Relaxed structures from a DFT study of these cases:
- B on Si's site with added H near the interface of SiO2 on Si(001)
- B on Si's site near the interface of SiO2 on Si(001)

They can include metastable forms and reference structures, such as a clean host or a free molecule. Learned potentials proposed many of the starting structures, and made any amorphous part.

A periodic cell (BH6O86Si165, charge -1), relaxed in HSE06:
258
Lattice="12.1738 0 0 0 12.1738 0 -0.3008 0.1299 29.8115" pbc="T T T"
O 0.973 8.332 0.039
O 5.989 6.083 0.139
Si 9.373 11.268 0.137
O 3.831 1.38 0.258
Si 2.468 8.956 0.427
O 10.439 10.125 0.523
Si 2.279 0.926 0.58
Si 5.31 1.917 0.732
Si 4.498 5.561 0.657
Si 7.474 6.626 0.71
Si 11.729 7.69 0.665
Si 7.135 10.573 0.667
Si 11.917 3.915 0.782
Si 9.571 3.3 0.942
O 9.865 0.342 1.019
Si 2.337 10.982 1.716
Si 3.527 7.344 1.845
Si 6.128 0.079 1.965
Si 1.127 2.435 1.987
Si 12.106 5.881 2.017
Si 7.218 8.597 1.969
Si 10.919 9.445 1.958
Si 4.833 3.741 2.089
Si 8.422 4.978 2.078
Si 9.666 1.404 2.251
Si 0.53 10.418 3.199
Si 4.187 11.559 3.181
Si 2.933 3.144 3.342
Si 1.775 6.646 3.285
Si 5.334 8.012 3.267
Si 6.648 4.287 3.442
Si 10.257 5.562 3.424
Si 9.053 9.098 3.366
Si 7.816 0.69 3.472
Si 11.59 1.78 3.479
Si 3.554 1.222 4.589
Si 1.136 8.55 4.573
Si 10.881 3.68 4.721
Si 2.372 4.92 4.746
Si 5.998 6.182 4.669
Si 4.763 9.802 4.662
Si 8.452 10.964 4.707
Si 7.209 2.483 4.821
Si 9.66 7.348 4.796
Si -0.041 12.109 4.754
Si 1.788 0.612 6.044
Si 11.532 7.974 6.049
Si 2.939 9.156 6.001
Si 6.606 10.363 6.045
Si 5.336 1.83 6.051
Si 9.067 3.079 6.109
Si 0.527 4.309 6.07
Si 4.206 5.532 6.064
Si 7.805 6.738 6.088
Si 10.271 11.562 6.082
Si 9.677 1.239 7.429
Si 1.148 2.457 7.39
Si 4.777 3.676 7.402
Si 8.427 4.908 7.445
Si -0.066 6.137 7.417
Si 3.57 7.353 7.405
Si 7.215 8.555 7.446
Si 10.886 9.757 7.446
Si 2.362 10.966 7.404
Si 5.985 12.185 7.409
Si 7.825 0.636 8.752
Si 11.502 1.876 8.775
Si 2.96 3.079 8.759
Si 6.589 4.28 8.786
Si 10.274 5.525 8.771
Si 1.757 6.727 8.775
Si 5.391 7.935 8.794
Si 9.059 9.133 8.806
Si 0.537 10.393 8.78
Si 4.171 11.556 8.781
Si -0.073 0.057 10.128
Si 3.564 1.242 10.105
Si 7.231 2.459 10.122
Si 10.917 3.717 10.145
Si 2.377 4.896 10.133
Si 1.123 8.551 10.119
Si 8.435 10.992 10.115
Si 5.963 6.095 10.171
Si 9.664 7.296 10.177
Si 4.766 9.741 10.157
Si 1.746 0.662 11.489
Si 5.393 1.847 11.457
Si 9.063 3.104 11.465
Si 0.579 4.335 11.522
Si 7.814 6.673 11.511
Si 11.516 7.886 11.512
Si 2.94 9.083 11.499
Si 6.604 10.388 11.469
Si 10.261 11.618 11.463
Si 4.135 5.526 11.572
Si 9.68 1.295 12.813
Si 4.8 3.643 12.85
Si 7.148 8.529 12.787
Si 10.834 9.753 12.764
Si 2.319 10.95 12.759
Si 5.995 12.22 12.831
Si 1.2 2.499 12.879
Si 8.473 4.868 12.914
Si 0.167 6.17 12.952
Si 3.33 7.275 12.992
Si 10.417 5.518 14.14
Si 5.299 7.953 14.132
Si 8.974 9.176 14.098
Si 0.517 10.258 14.094
Si 4.124 11.568 14.118
Si 7.836 0.735 14.161
Si 11.504 1.902 14.182
B 1.734 6.704 14.197
Si 3.026 3.088 14.296
Si 6.585 4.233 14.268
Si 2.39 5.116 15.394
Si 9.725 7.376 15.396
Si 1.148 8.326 15.38
Si 8.38 11.043 15.429
Si -0.093 12.14 15.367
Si 5.962 6.171 15.477
Si 4.765 9.781 15.515
Si 3.568 1.126 15.611
Si 10.921 3.713 15.604
Si 7.146 2.389 15.732
Si 7.942 6.592 16.62
Si 2.805 9.287 16.732
Si 6.431 10.917 16.741
Si 10.326 11.379 16.678
Si 0.718 4.327 16.825
Si 11.355 8.391 16.764
Si 1.764 12.239 16.766
Si 8.888 3.56 16.855
Si 4.202 5.597 16.908
Si 5.527 1.034 16.967
O 8.286 5.065 17.105
O 10.87 9.903 17.112
O 2.243 10.743 17.208
H 4.592 4.324 17.586
O 0.425 5.698 17.645
O 7.856 7.633 17.878
H 10.092 12.194 17.901
O 1.153 3.263 17.994
O 3.074 8.427 18.123
O 6.857 10.151 18.146
O 1.308 0.685 18.206
O 11.401 7.818 18.303
O 9.226 3.12 18.402
Si 4.134 7.286 18.595
Si 11.709 6.335 18.814
Si 7.017 8.669 18.775
O 5.539 8.04 18.925
Si 1.609 2.066 18.965
O 10.346 5.499 18.98
Si 4.616 1.318 19.181
O 3.209 2.162 19.235
Si 9.651 4.17 19.564
O 4.329 12.005 19.812
O 3.719 6.713 20.093
O 5.638 2.097 20.174
O 0.378 6.34 20.174
O 7.818 8.827 20.173
O 0.763 2.029 20.352
O 8.389 4.644 20.426
O 10.735 3.432 20.471
H 2.126 11.013 20.605
O 6.075 5.74 20.795
H 2.39 7.963 21.016
O 10.594 0.883 21.112
O 8.004 1.462 21.101
Si 11.533 2.216 21.126
O 8.725 11.143 21.119
Si 3.46 11.397 21.059
Si 4.696 6.366 21.354
Si 6.548 2.019 21.501
Si 7.261 4.922 21.516
Si 8.113 9.695 21.5
Si 9.125 0.435 21.642
Si 0.534 6.968 21.641
O 1.723 8.054 21.702
O 4.2 10.115 21.71
O 6.71 3.514 22.093
O 11.334 7.686 22.064
O 3.346 0.363 22.21
O 5.035 7.704 22.186
O 4.003 5.242 22.287
O 6.718 9.811 22.296
O 9.181 9.022 22.489
O 5.857 1.085 22.642
O 0.79 5.713 22.63
Si 5.233 9.255 22.584
O 11.786 2.661 22.665
O 7.769 5.807 22.776
Si 4.333 1.147 23.209
O 3.896 2.694 23.173
O 9.976 4.574 23.195
Si 10.375 8.244 23.214
O 9.065 0.505 23.261
Si 3.882 4.248 23.553
Si 11.018 3.507 23.81
Si 8.957 5.639 23.858
O 9.726 7.036 24.082
Si 1.085 5.319 24.154
O 11.247 9.159 24.234
O 5.007 9.417 24.19
O 2.469 4.527 24.266
O 11.321 0.24 24.483
Si 9.868 0.929 24.586
O 5.048 4.535 24.647
O 4.24 0.468 24.687
O 10.121 2.516 24.713
O -0.071 4.315 24.694
O 1.144 6.665 25.029
O 1.704 11.994 24.985
O 4.803 7.06 25.159
O 8.417 5.108 25.279
Si 5.437 8.512 25.464
O 7.059 8.508 25.64
Si 0.231 12.151 25.633
Si 4.951 5.613 25.848
Si 11.175 9.37 25.844
Si 3.094 12.283 25.772
O 9.085 0.456 25.898
O 9.591 9.411 26.139
O -0.243 10.74 26.307
Si 1.131 7.371 26.476
O 2.264 8.524 26.511
O 0.33 1.299 26.605
O 11.876 8.128 26.629
Si 7.765 5.082 26.749
O 6.29 5.731 26.728
Si 8.073 9.274 26.653
O 3.313 11.01 26.738
O 2.92 1.394 26.75
O 3.694 5.215 26.762
O 7.477 10.77 26.831
O 4.812 8.989 26.884
O 7.477 3.569 27.218
Si 8.307 12.11 27.195
Si 3.319 9.486 27.267
Si 1.573 1.922 27.487
O 1.764 3.544 27.639
O 1.41 6.201 27.58
O 7.311 1.058 27.768
Si 2.499 5 27.816
O 8.726 5.904 27.765
O 8.158 8.486 28.058
Si 7.306 2.529 28.434
O 9.337 11.733 28.38
Si 8.737 7.165 28.816
O 1.297 1.215 28.916
O 3.008 9.391 28.854
H -0.163 4.275 29.182
H 6.044 10.489 29.238
O 5.912 2.59 29.269
O 3.186 5.174 29.273
O 8.569 2.829 29.385
O 10.264 7.438 29.351

A periodic cell (BH6O86Si165, net moment 1 μB), relaxed in HSE06:
258
Lattice="12.1738 0 0 0 12.1738 0 -0.3008 0.1299 29.8115" pbc="T T T"
O 0.973 8.331 0.043
O 5.989 6.081 0.141
Si 9.376 11.266 0.136
O 3.831 1.378 0.264
Si 2.469 8.955 0.424
O 10.438 10.12 0.524
Si 2.278 0.925 0.577
Si 5.311 1.916 0.73
Si 4.497 5.559 0.654
Si 7.475 6.625 0.706
Si 11.729 7.688 0.663
Si 7.136 10.572 0.664
Si 11.916 3.914 0.781
Si 9.57 3.298 0.939
O 9.869 0.334 1.027
Si 2.337 10.982 1.715
Si 3.528 7.343 1.844
Si 6.129 0.077 1.963
Si 1.125 2.435 1.986
Si 12.106 5.879 2.018
Si 7.217 8.596 1.967
Si 10.918 9.443 1.957
Si 4.832 3.74 2.088
Si 8.422 4.976 2.076
Si 9.666 1.402 2.251
Si 0.529 10.417 3.196
Si 4.187 11.558 3.178
Si 2.933 3.143 3.34
Si 1.776 6.645 3.283
Si 5.334 8.011 3.264
Si 6.647 4.285 3.439
Si 10.256 5.561 3.422
Si 9.051 9.097 3.365
Si 7.815 0.688 3.471
Si 11.589 1.78 3.479
Si 3.555 1.221 4.586
Si 1.136 8.549 4.571
Si 10.881 3.679 4.721
Si 2.371 4.919 4.744
Si 5.997 6.181 4.667
Si 4.763 9.801 4.659
Si 8.452 10.963 4.706
Si 7.208 2.482 4.819
Si 9.659 7.347 4.794
Si -0.041 12.108 4.753
Si 1.788 0.61 6.041
Si 5.335 1.829 6.049
Si 11.532 7.973 6.045
Si 2.939 9.155 5.997
Si 6.604 10.362 6.043
Si 9.066 3.078 6.107
Si 0.528 4.308 6.068
Si 4.207 5.53 6.061
Si 7.804 6.737 6.086
Si 10.27 11.562 6.08
Si 9.677 1.239 7.426
Si 1.148 2.455 7.387
Si 4.777 3.675 7.4
Si 8.425 4.907 7.443
Si -0.067 6.136 7.413
Si 3.571 7.352 7.4
Si 7.213 8.555 7.443
Si 10.886 9.756 7.442
Si 2.363 10.964 7.401
Si 5.984 12.185 7.407
Si 7.823 0.637 8.748
Si 11.502 1.877 8.771
Si 2.962 3.075 8.756
Si 6.59 4.279 8.784
Si 10.275 5.523 8.767
Si 1.759 6.725 8.769
Si 5.389 7.934 8.792
Si 9.057 9.135 8.802
Si 0.534 10.394 8.774
Si 4.168 11.557 8.779
Si -0.075 0.057 10.121
Si 3.564 1.24 10.105
Si 7.231 2.459 10.121
Si 10.918 3.717 10.14
Si 2.377 4.893 10.125
Si 1.124 8.549 10.108
Si 8.433 10.994 10.109
Si 5.962 6.095 10.166
Si 9.662 7.297 10.167
Si 4.765 9.741 10.154
Si 1.74 0.663 11.485
Si 5.394 1.847 11.454
Si 9.067 3.102 11.46
Si 0.585 4.331 11.518
Si 7.818 6.672 11.509
Si 11.515 7.886 11.504
Si 2.932 9.083 11.498
Si 6.601 10.393 11.468
Si 10.255 11.625 11.455
Si 4.139 5.519 11.568
Si 10.833 9.757 12.744
Si 9.679 1.296 12.813
Si 4.801 3.64 12.849
Si 7.146 8.529 12.776
Si 2.317 10.952 12.755
Si 5.995 12.223 12.832
Si 1.201 2.497 12.88
Si 8.473 4.865 12.906
Si 0.175 6.172 12.936
Si 3.33 7.268 12.977
Si 10.428 5.51 14.14
Si 5.301 7.954 14.135
Si 8.975 9.185 14.095
Si 0.5 10.264 14.093
Si 4.115 11.572 14.118
Si 7.834 0.739 14.161
Si 11.503 1.904 14.181
B 1.733 6.699 14.211
Si 3.03 3.086 14.297
Si 6.595 4.228 14.269
Si 2.402 5.112 15.398
Si 9.731 7.377 15.367
Si 1.145 8.327 15.353
Si 8.369 11.043 15.426
Si -0.1 12.143 15.371
Si 5.965 6.166 15.464
Si 4.755 9.783 15.505
Si 3.568 1.127 15.617
Si 10.929 3.713 15.608
Si 7.146 2.388 15.738
Si 7.952 6.599 16.63
Si 2.793 9.286 16.746
Si 6.42 10.923 16.75
Si 10.313 11.389 16.685
Si 0.724 4.333 16.841
Si 11.342 8.4 16.786
Si 1.759 12.245 16.772
Si 8.891 3.561 16.862
Si 4.216 5.596 16.918
Si 5.524 1.037 16.979
O 8.292 5.072 17.092
O 10.861 9.909 17.108
O 2.231 10.742 17.207
H 4.604 4.316 17.582
O 0.427 5.716 17.637
O 7.861 7.644 17.874
H 10.079 12.195 17.912
O 1.153 3.274 18.009
O 3.069 8.416 18.119
O 6.859 10.156 18.144
O 1.302 0.695 18.205
O 11.393 7.82 18.309
O 9.222 3.125 18.406
Si 4.138 7.284 18.607
Si 11.713 6.333 18.823
Si 7.02 8.676 18.783
O 5.541 8.047 18.91
Si 1.609 2.07 18.978
O 10.351 5.494 18.97
Si 4.613 1.315 19.197
O 3.21 2.164 19.23
Si 9.655 4.171 19.574
O 4.32 12 19.809
O 3.725 6.715 20.098
O 5.64 2.093 20.178
O 0.386 6.345 20.175
O 7.822 8.831 20.173
O 0.767 2.027 20.362
O 8.394 4.653 20.427
O 10.746 3.433 20.467
H 2.123 11.012 20.612
O 6.078 5.74 20.794
H 2.396 7.969 21.049
O 10.594 0.885 21.11
O 8.006 1.461 21.097
Si 11.535 2.215 21.136
O 8.729 11.143 21.117
Si 3.457 11.394 21.067
Si 4.701 6.363 21.365
Si 6.553 2.017 21.507
Si 7.263 4.925 21.521
Si 8.115 9.699 21.507
Si 9.127 0.435 21.645
Si 0.531 6.969 21.65
O 1.709 8.067 21.712
O 4.198 10.11 21.709
O 6.715 3.514 22.091
O 11.322 7.677 22.059
O 3.351 0.365 22.21
O 5.039 7.705 22.186
O 4.005 5.24 22.29
O 6.716 9.816 22.291
O 9.18 9.021 22.493
O 5.86 1.083 22.644
O 0.793 5.712 22.63
Si 5.234 9.257 22.589
O 11.784 2.663 22.671
O 7.768 5.811 22.778
Si 4.336 1.146 23.215
O 3.902 2.694 23.171
O 9.973 4.574 23.196
Si 10.374 8.242 23.218
O 9.066 0.509 23.262
Si 3.882 4.245 23.559
Si 11.015 3.509 23.817
Si 8.955 5.639 23.862
O 9.724 7.036 24.087
Si 1.086 5.319 24.157
O 11.251 9.155 24.232
O 5.009 9.418 24.192
O 2.467 4.522 24.266
O 11.32 0.242 24.482
Si 9.868 0.929 24.59
O 5.048 4.534 24.65
O 4.243 0.468 24.69
O 10.118 2.517 24.718
O -0.074 4.319 24.697
O 1.149 6.666 25.029
O 1.705 11.996 24.984
O 4.805 7.06 25.159
O 8.413 5.106 25.28
Si 5.439 8.511 25.468
O 7.062 8.506 25.641
Si 0.233 12.152 25.631
Si 11.177 9.37 25.843
Si 3.094 12.283 25.775
O 9.082 0.454 25.898
Si 4.951 5.613 25.852
O 9.592 9.412 26.135
O -0.241 10.74 26.305
Si 1.131 7.372 26.476
O 2.265 8.524 26.514
O 0.33 1.299 26.605
O 11.876 8.127 26.629
O 6.289 5.729 26.734
Si 8.076 9.272 26.652
O 3.313 11.011 26.74
O 2.92 1.394 26.752
Si 7.763 5.078 26.751
O 3.693 5.216 26.764
O 7.478 10.767 26.835
O 4.814 8.989 26.886
O 7.477 3.565 27.219
Si 8.306 12.108 27.195
Si 3.32 9.486 27.267
Si 1.572 1.923 27.485
O 1.762 3.544 27.641
O 1.409 6.202 27.581
O 7.308 1.053 27.772
Si 2.497 5 27.815
O 8.727 5.898 27.767
O 8.164 8.485 28.058
Si 7.305 2.525 28.433
O 9.34 11.735 28.381
Si 8.739 7.162 28.812
O 1.296 1.217 28.917
O 3.01 9.391 28.856
H -0.161 4.275 29.182
H 6.04 10.487 29.238
O 5.912 2.59 29.271
O 3.184 5.173 29.275
O 8.567 2.824 29.387
O 10.265 7.432 29.354

A periodic cell (BH7O86Si165, charge -2), relaxed in r2SCAN:
259
Lattice="12.1738 0 0 0 12.1738 0 -0.3008 0.1299 29.8115" pbc="T T T"
O 5.971 6.08 0.093
Si 9.355 11.256 0.119
O 3.807 1.404 0.197
Si 2.457 8.959 0.401
Si 2.259 0.933 0.54
O 10.42 10.101 0.48
Si 4.482 5.562 0.635
Si 11.724 7.685 0.634
Si 7.112 10.575 0.635
Si 5.285 1.935 0.693
Si 11.907 3.921 0.73
Si 7.458 6.625 0.673
Si 9.559 3.296 0.893
O 9.874 0.323 1.001
Si 2.323 10.992 1.68
Si 3.516 7.35 1.819
Si 6.111 0.095 1.923
Si 1.114 2.446 1.947
Si 7.205 8.597 1.934
Si 10.909 9.44 1.928
Si 8.412 4.975 2.036
Si 12.101 5.878 1.984
Si 4.82 3.748 2.068
Si 9.661 1.407 2.218
Si 4.173 11.574 3.148
Si 5.323 8.019 3.24
Si 0.516 10.427 3.167
Si 2.917 3.153 3.316
Si 1.764 6.653 3.26
Si 9.041 9.104 3.336
Si 7.804 0.702 3.434
Si 11.579 1.794 3.45
Si 6.641 4.295 3.413
Si 10.246 5.564 3.39
Si 1.126 8.56 4.548
Si 3.544 1.235 4.566
Si 5.99 6.191 4.645
Si 4.751 9.816 4.63
Si 10.872 3.689 4.7
Si 2.363 4.93 4.726
Si 8.442 10.977 4.673
Si -0.048 12.123 4.726
Si 7.203 2.493 4.793
Si 9.651 7.353 4.765
Si 1.779 0.625 6.023
Si 5.33 1.848 6.028
Si 4.2 5.543 6.045
Si 11.521 7.982 6.024
Si 2.932 9.169 5.979
Si 6.593 10.381 6.015
Si 9.058 3.087 6.09
Si 0.518 4.319 6.053
Si 7.796 6.749 6.065
Si 10.261 11.575 6.054
Si 5.982 0.032 7.385
Si 9.674 1.248 7.413
Si 1.145 2.47 7.378
Si 4.774 3.691 7.39
Si 8.415 4.919 7.427
Si -0.074 6.148 7.399
Si 3.567 7.367 7.388
Si 7.2 8.574 7.415
Si 10.878 9.77 7.421
Si 2.358 10.982 7.383
Si 7.821 0.65 8.739
Si 11.499 1.888 8.765
Si 2.957 3.097 8.752
Si 6.586 4.291 8.783
Si 10.26 5.538 8.753
Si 1.752 6.74 8.758
Si 5.389 7.951 8.782
Si 9.04 9.158 8.775
Si 0.53 10.411 8.757
Si 4.171 11.581 8.758
Si -0.067 0.07 10.123
Si 3.569 1.261 10.097
Si 7.234 2.467 10.124
Si 10.908 3.735 10.13
Si 2.374 4.914 10.13
Si 9.633 7.322 10.141
Si 1.12 8.571 10.094
Si 4.773 9.772 10.133
Si 8.431 11.008 10.108
Si 5.962 6.11 10.17
Si 1.753 0.69 11.485
Si 5.397 1.853 11.461
Si 9.067 3.118 11.47
Si 0.557 4.376 11.508
Si 7.817 6.683 11.519
Si 11.477 7.934 11.456
Si 2.944 9.126 11.462
Si 6.605 10.401 11.471
Si 10.257 11.647 11.457
Si 4.132 5.552 11.573
Si 9.687 1.316 12.831
Si 4.817 3.662 12.838
Si 7.139 8.534 12.798
Si 10.83 9.783 12.753
Si 2.338 10.975 12.754
Si 5.991 12.217 12.848
Si 1.188 2.54 12.857
Si 8.492 4.876 12.937
Si 0.119 6.246 12.89
Si 3.324 7.332 12.957
B 1.661 6.868 14.074
Si 8.977 9.186 14.095
Si 0.512 10.326 14.079
Si 7.844 0.738 14.177
Si 11.521 1.926 14.2
Si 3.074 2.959 14.229
Si 10.448 5.538 14.165
Si 5.294 7.933 14.152
Si 4.148 11.503 14.15
Si 6.606 4.22 14.28
H 1.968 5.92 14.765
Si 1.139 8.41 15.333
Si 9.732 7.401 15.407
Si 8.396 11.044 15.443
Si -0.074 12.17 15.395
Si 5.977 6.151 15.48
Si 3.594 1.105 15.621
Si 11.035 3.745 15.639
Si 4.803 9.741 15.558
Si 7.184 2.393 15.761
Si 3.046 3.77 16.397
Si 7.957 6.587 16.627
Si 11.384 8.41 16.745
Si 2.811 9.274 16.731
Si 10.344 11.379 16.699
Si 6.462 10.928 16.781
Si 1.801 12.234 16.793
Si 8.966 3.567 16.864
Si 5.529 1.052 16.99
Si 0.845 4.133 17.044
O 8.37 5.079 17.127
Si 4.517 5.461 17.173
O 10.877 9.903 17.176
O 2.263 10.729 17.255
O 0.663 5.664 17.609
O 7.811 7.593 17.916
H 10.094 12.205 17.913
H 5.466 4.675 18.031
O 3.048 8.352 18.097
O 1.319 0.682 18.229
O 11.5 7.75 18.247
O 6.933 10.163 18.183
O 9.287 3.103 18.417
O 0.755 3.238 18.445
Si 4.164 7.291 18.629
Si 11.888 6.282 18.757
Si 7.023 8.672 18.808
O 10.553 5.395 18.952
O 5.511 8.143 19.007
Si 1.531 1.995 19.128
Si 4.573 1.361 19.188
O 3.138 2.158 19.36
Si 9.763 4.136 19.574
O 4.353 12.019 19.805
O 3.73 6.734 20.137
O 5.594 2.152 20.191
O 0.513 6.365 20.151
O 7.832 8.787 20.213
O 8.498 4.705 20.404
O 0.777 1.788 20.558
O 10.761 3.352 20.551
H 2.151 10.992 20.578
O 6.114 5.744 20.776
Si 3.483 11.381 21.031
O 7.98 1.438 21.053
H 2.454 7.956 21.136
O 10.563 0.817 21.198
Si 11.529 2.125 21.23
O 8.698 11.117 21.159
Si 4.733 6.355 21.362
Si 6.549 2.045 21.481
Si 7.333 4.948 21.472
Si 8.116 9.66 21.535
Si 0.577 6.937 21.644
Si 9.07 0.418 21.667
O 4.221 10.085 21.669
O 1.781 7.999 21.826
O 11.361 7.663 22.033
O 6.792 3.536 22.066
O 3.365 0.328 22.205
O 5.077 7.678 22.221
O 4.04 5.224 22.293
O 6.731 9.791 22.349
O 9.199 8.993 22.517
O 5.871 1.115 22.641
O 0.75 5.654 22.625
Si 5.234 9.241 22.585
O 7.815 5.85 22.74
O 11.774 2.597 22.766
Si 4.339 1.139 23.193
O 3.877 2.682 23.166
O 9.976 4.543 23.209
Si 10.418 8.219 23.203
O 8.97 0.547 23.287
Si 3.882 4.234 23.556
Si 8.974 5.642 23.845
Si 11.004 3.487 23.869
O 9.792 7.011 24.096
Si 1.068 5.301 24.158
O 11.292 9.148 24.215
O 4.961 9.422 24.187
O 2.467 4.527 24.268
O 11.261 0.221 24.464
Si 9.817 0.934 24.597
O 4.241 0.459 24.674
O -0.08 4.308 24.742
O 5.045 4.503 24.665
O 10.089 2.516 24.783
O 1.678 12.002 24.944
O 1.122 6.666 25.01
O 4.791 7.044 25.134
O 8.384 5.123 25.253
Si 5.418 8.502 25.441
O 7.046 8.49 25.595
Si 0.203 12.156 25.595
Si 3.073 12.279 25.737
Si 4.939 5.606 25.846
Si 11.17 9.374 25.822
O 9.041 0.444 25.904
O 9.576 9.428 26.079
O -0.248 10.745 26.294
Si 1.107 7.371 26.46
O 2.248 8.52 26.485
O 0.3 1.314 26.558
O 11.852 8.13 26.627
Si 8.061 9.261 26.607
O 2.895 1.392 26.716
Si 7.747 5.071 26.729
O 6.273 5.732 26.74
O 3.293 11.003 26.702
O 3.671 5.232 26.756
O 7.439 10.746 26.812
O 4.804 8.973 26.87
O 7.461 3.545 27.167
Si 3.307 9.48 27.24
Si 8.258 12.09 27.189
Si 1.546 1.923 27.45
O 1.74 3.545 27.608
O 1.379 6.202 27.57
O 7.252 1.032 27.765
Si 2.47 5.002 27.803
O 8.724 5.873 27.75
O 8.164 8.465 28.007
Si 7.277 2.52 28.399
O 9.309 11.721 28.359
Si 8.731 7.15 28.788
O 3.002 9.392 28.828
O 1.264 1.207 28.876
H -0.172 4.294 29.13
O 5.88 2.627 29.228
H 6.035 10.491 29.196
O 8.552 2.805 29.342
O 3.154 5.162 29.264
O 10.261 7.429 29.315
O 0.661 8.465 29.804
